Relaxed crystal structures

Zr4Ru2N (Fd-3m), relaxed in r2SCAN:
{"group": "Fd-3m", "origin": 2, "cell": {"a": 12.363}, "sites": [["Zr", "16c", 0, 0, 0], ["Zr", "48f", 0.4409, 0.125, 0.125], ["Ru", "32e", 0.2119, 0.2119, 0.2119], ["N", "16d", 0.5, 0.5, 0.5]]}

Y4Os2N (Fd-3m), relaxed in r2SCAN:
{"group": "Fd-3m", "origin": 2, "cell": {"a": 13.004}, "sites": [["Y", "16c", 0, 0, 0], ["Y", "48f", 0.4365, 0.125, 0.125], ["Os", "32e", 0.2044, 0.2044, 0.2044], ["N", "16d", 0.5, 0.5, 0.5]]}

Sc4Os2N (Fd-3m), relaxed in r2SCAN:
{"group": "Fd-3m", "origin": 2, "cell": {"a": 12.187}, "sites": [["Sc", "16c", 0, 0, 0], ["Sc", "48f", 0.4379, 0.125, 0.125], ["Os", "32e", 0.2074, 0.2074, 0.2074], ["N", "16d", 0.5, 0.5, 0.5]]}

Y4Ir2N (Fd-3m), relaxed in r2SCAN:
{"group": "Fd-3m", "origin": 2, "cell": {"a": 13.029}, "sites": [["Y", "16c", 0, 0, 0], ["Y", "48f", 0.4407, 0.125, 0.125], ["Ir", "32e", 0.2102, 0.2102, 0.2102], ["N", "16d", 0.5, 0.5, 0.5]]}

Y4Pt2N (Fd-3m), relaxed in r2SCAN:
{"group": "Fd-3m", "origin": 2, "cell": {"a": 13.209}, "sites": [["Y", "16c", 0, 0, 0], ["Y", "48f", 0.4435, 0.125, 0.125], ["Pt", "32e", 0.2146, 0.2146, 0.2146], ["N", "16d", 0.5, 0.5, 0.5]]}

Sc4Si2N (Pbam), relaxed in PBEsol:
{"group": "Pbam", "cell": {"a": 7.077, "b": 10.529, "c": 3.282}, "sites": [["N", "2a", 0, 0, 0], ["Si", "4h", 0.0717, 0.3414, 0.5], ["Sc", "4h", 0.1959, 0.0606, 0.5], ["Sc", "4g", 0.3729, 0.3111, 0]]}

Mg2Hf4N (P-3m1), relaxed in r2SCAN:
{"group": "P-3m1", "cell": {"a": 3.179, "c": 15.563}, "sites": [["N", "1a", 0, 0, 0], ["Hf", "2d", "1/3", "2/3", 0.0854], ["Hf", "2d", "1/3", "2/3", 0.753], ["Mg", "2d", "1/3", "2/3", 0.4164]]}

Y4Rh2N (Fd-3m), relaxed in r2SCAN:
{"group": "Fd-3m", "origin": 2, "cell": {"a": 13.061}, "sites": [["Y", "16c", 0, 0, 0], ["Y", "48f", 0.4419, 0.125, 0.125], ["Rh", "32e", 0.2102, 0.2102, 0.2102], ["N", "16d", 0.5, 0.5, 0.5]]}

Y4Rh2N (P4/mmm), relaxed in r2SCAN:
{"group": "P4/mmm", "cell": {"a": 3.495, "c": 11.479}, "sites": [["N", "1a", 0, 0, 0], ["Y", "1c", 0.5, 0.5, 0], ["Y", "2g", 0, 0, 0.2146], ["Rh", "2h", 0.5, 0.5, 0.3464], ["Y", "1b", 0, 0, 0.5]]}

Lu4Ir2N (Fd-3m), relaxed in r2SCAN:
{"group": "Fd-3m", "origin": 2, "cell": {"a": 12.731}, "sites": [["Lu", "16c", 0, 0, 0], ["Lu", "48f", 0.44, 0.125, 0.125], ["Ir", "32e", 0.2131, 0.2131, 0.2131], ["N", "16d", 0.5, 0.5, 0.5]]}

Y4Pt2N (Fd-3m), relaxed in PBEsol:
{"group": "Fd-3m", "origin": 2, "cell": {"a": 13.067}, "sites": [["Y", "16c", 0, 0, 0], ["Y", "48f", 0.4428, 0.125, 0.125], ["Pt", "32e", 0.2134, 0.2134, 0.2134], ["N", "16d", 0.5, 0.5, 0.5]]}

Zr4Al2N (Pmma), relaxed in PBEsol:
{"group": "Pmma", "cell": {"a": 14.263, "b": 3.158, "c": 5.723}, "sites": [["N", "2a", 0, 0, 0], ["Zr", "4i", 0.0816, 0, 0.3399], ["Zr", "4j", 0.0922, 0.5, 0.8651], ["Al", "2e", 0.25, 0, 0.6497], ["Al", "2f", 0.25, 0.5, 0.2066]]}

Lu4Pd2N (Fd-3m), relaxed in r2SCAN:
{"group": "Fd-3m", "origin": 2, "cell": {"a": 12.915}, "sites": [["Lu", "16c", 0, 0, 0], ["Lu", "48f", 0.4447, 0.125, 0.125], ["Pd", "32e", 0.2122, 0.2122, 0.2122], ["N", "16d", 0.5, 0.5, 0.5]]}

Gd4Pt2N (Fd-3m), relaxed in r2SCAN:
{"group": "Fd-3m", "origin": 2, "cell": {"a": 13.329}, "sites": [["Gd", "16c", 0, 0, 0], ["Gd", "48f", 0.4423, 0.125, 0.125], ["Pt", "32e", 0.2176, 0.2176, 0.2176], ["N", "16d", 0.5, 0.5, 0.5]]}

Y4Pt2N (P4/mmm), relaxed in r2SCAN:
{"group": "P4/mmm", "cell": {"a": 3.534, "c": 11.591}, "sites": [["N", "1a", 0, 0, 0], ["Y", "1c", 0.5, 0.5, 0], ["Y", "2g", 0, 0, 0.2101], ["Pt", "2h", 0.5, 0.5, 0.3427], ["Y", "1b", 0, 0, 0.5]]}

HeY8N8 (F-43m), no spin, relaxed in r2SCAN:
{"group": "F-43m", "cell": {"a": 9.854}, "sites": [["He", "4a", 0, 0, 0], ["Y", "16e", 0.1277, 0.1277, 0.1277], ["Y", "16e", 0.6267, 0.6267, 0.6267], ["N", "16e", 0.8705, 0.8705, 0.8705], ["N", "16e", 0.3726, 0.3726, 0.3726]]}

Y4Pt2N (Pbam), relaxed in r2SCAN:
{"group": "Pbam", "cell": {"a": 6.776, "b": 11.71, "c": 3.997}, "sites": [["N", "2a", 0, 0, 0], ["Pt", "4h", 0.0893, 0.3127, 0.5], ["Y", "4h", 0.2405, 0.0472, 0.5], ["Y", "4g", 0.381, 0.3132, 0]]}
